Relaxed surfaces of LiTi2O4 (Fd-3m)

Miller indices refer to the conventional cell with roughly a = 8.4 Å. A slab's termination, or an adsorbate's site, needn't be the most stable one. Unless it was free, the lattice is the bulk crystal's, which may come from another functional.

A (100) slab (4 Li, 16 O and 8 Ti atoms, net moment 1.1 μB), relaxed in RPBE with the first 14 atoms held:
28
Lattice="6.0265 0 0 0 6.0265 0 0 0 22.268" pbc="T T F"
Li 1.507 3.013 9.481
O 4.52 1.35 10.435
O 4.52 4.676 10.435
Ti 0 0 10.546
Ti 3.013 0 10.546
O 1.507 1.35 10.657
O 1.507 4.676 10.657
Li 4.52 3.013 11.611
O 0.156 0 12.566
O 2.857 0 12.566
Ti 1.507 1.507 12.677
Ti 1.507 4.52 12.677
O 0.156 3.013 12.787
O 2.857 3.013 12.787
Li 1.507 0 7.814
O 3.228 3.013 8.237
O 5.812 3.013 8.237
O 3.216 0 8.438
O 5.824 0 8.438
Ti 4.52 1.625 8.55
Ti 4.52 4.401 8.55
Li 4.52 0 14.032
O 1.507 1.73 14.671
Ti 3.084 3.013 14.669
Ti 5.956 3.013 14.669
O 1.507 4.297 14.671
O 4.52 1.758 14.916
O 4.52 4.268 14.916

A (100) slab (4 Li, 16 O and 8 Ti atoms, net moment 1.2 μB), relaxed in RPBE with the first 14 atoms held:
28
Lattice="6.0265 0 0 0 6.0265 0 0 0 22.268" pbc="T T F"
Li 1.507 0 6.564
O 3.228 3.013 6.987
O 5.812 3.013 6.987
O 3.216 0 7.188
O 5.824 0 7.188
Ti 4.52 1.625 7.3
Ti 4.52 4.401 7.3
Li 1.507 3.013 8.231
O 4.52 1.35 9.185
O 4.52 4.676 9.185
Ti 0 0 9.296
Ti 3.013 0 9.296
O 1.507 1.35 9.407
O 1.507 4.676 9.407
Li 4.52 3.013 10.364
O 0.143 0 11.321
O 2.87 0 11.321
Ti 1.507 1.442 11.47
O 0.119 3.013 11.493
O 2.894 3.013 11.493
Ti 1.507 4.585 11.47
Li 4.52 0 12.766
O 1.507 1.73 13.403
Ti 3.1 3.013 13.362
Ti 5.939 3.013 13.362
O 1.507 4.297 13.403
O 4.52 1.755 13.637
O 4.52 4.272 13.637

A (100) slab (4 Li, 16 O and 8 Ti atoms, net moment 0.8 μB), relaxed in RPBE with the first 14 atoms held:
28
Lattice="6.0265 0 0 0 6.0265 0 0 0 22.268" pbc="T T F"
O 4.52 1.758 6.102
O 4.52 4.268 6.102
O 1.507 1.73 6.347
Ti 3.084 3.013 6.349
Ti 5.956 3.013 6.349
O 1.507 4.297 6.347
Li 4.52 0 6.986
O 0.156 3.013 8.231
O 2.857 3.013 8.231
Ti 1.507 1.507 8.341
Ti 1.507 4.52 8.341
O 0.156 0 8.452
O 2.857 0 8.452
Li 4.52 3.013 9.407
Ti 0.038 0 10.44
Ti 2.976 0 10.44
O 1.507 1.36 10.401
O 1.507 4.666 10.401
O 4.52 1.383 10.548
O 4.52 4.643 10.548
Li 1.507 3.013 11.691
Ti 4.52 1.632 12.422
Ti 4.52 4.395 12.422
O 3.221 0 12.545
O 5.819 0 12.545
O 3.226 3.013 12.785
O 5.814 3.013 12.785
Li 1.507 0 13.167

A (100) slab with O added as an adsorbate (4 Li, 17 O and 8 Ti atoms), relaxed in RPBE with the first 14 atoms held:
29
Lattice="6.0265 0 0 0 6.0265 0 0 0 22.268" pbc="T T F"
O 4.52 1.758 6.102
O 4.52 4.268 6.102
O 1.507 1.73 6.347
Ti 3.084 3.013 6.349
Ti 5.956 3.013 6.349
O 1.507 4.297 6.347
Li 4.52 0 6.986
O 0.156 3.013 8.231
O 2.857 3.013 8.231
Ti 1.507 1.507 8.341
Ti 1.507 4.52 8.341
O 0.156 0 8.452
O 2.857 0 8.452
Li 4.52 3.013 9.407
O 4.52 1.28 10.415
O 1.507 1.365 10.39
O 1.507 4.699 10.35
Ti 3.029 0.074 10.476
Ti 6.01 0.074 10.476
O 4.52 4.627 10.525
Li 1.507 3.035 11.682
Ti 4.52 4.28 12.39
O 3.173 5.985 12.453
O 5.866 5.985 12.453
O 3.235 3.037 12.697
O 5.805 3.037 12.697
Ti 4.52 1.461 13.071
Li 1.507 5.923 13.362
O 4.52 1.229 14.7
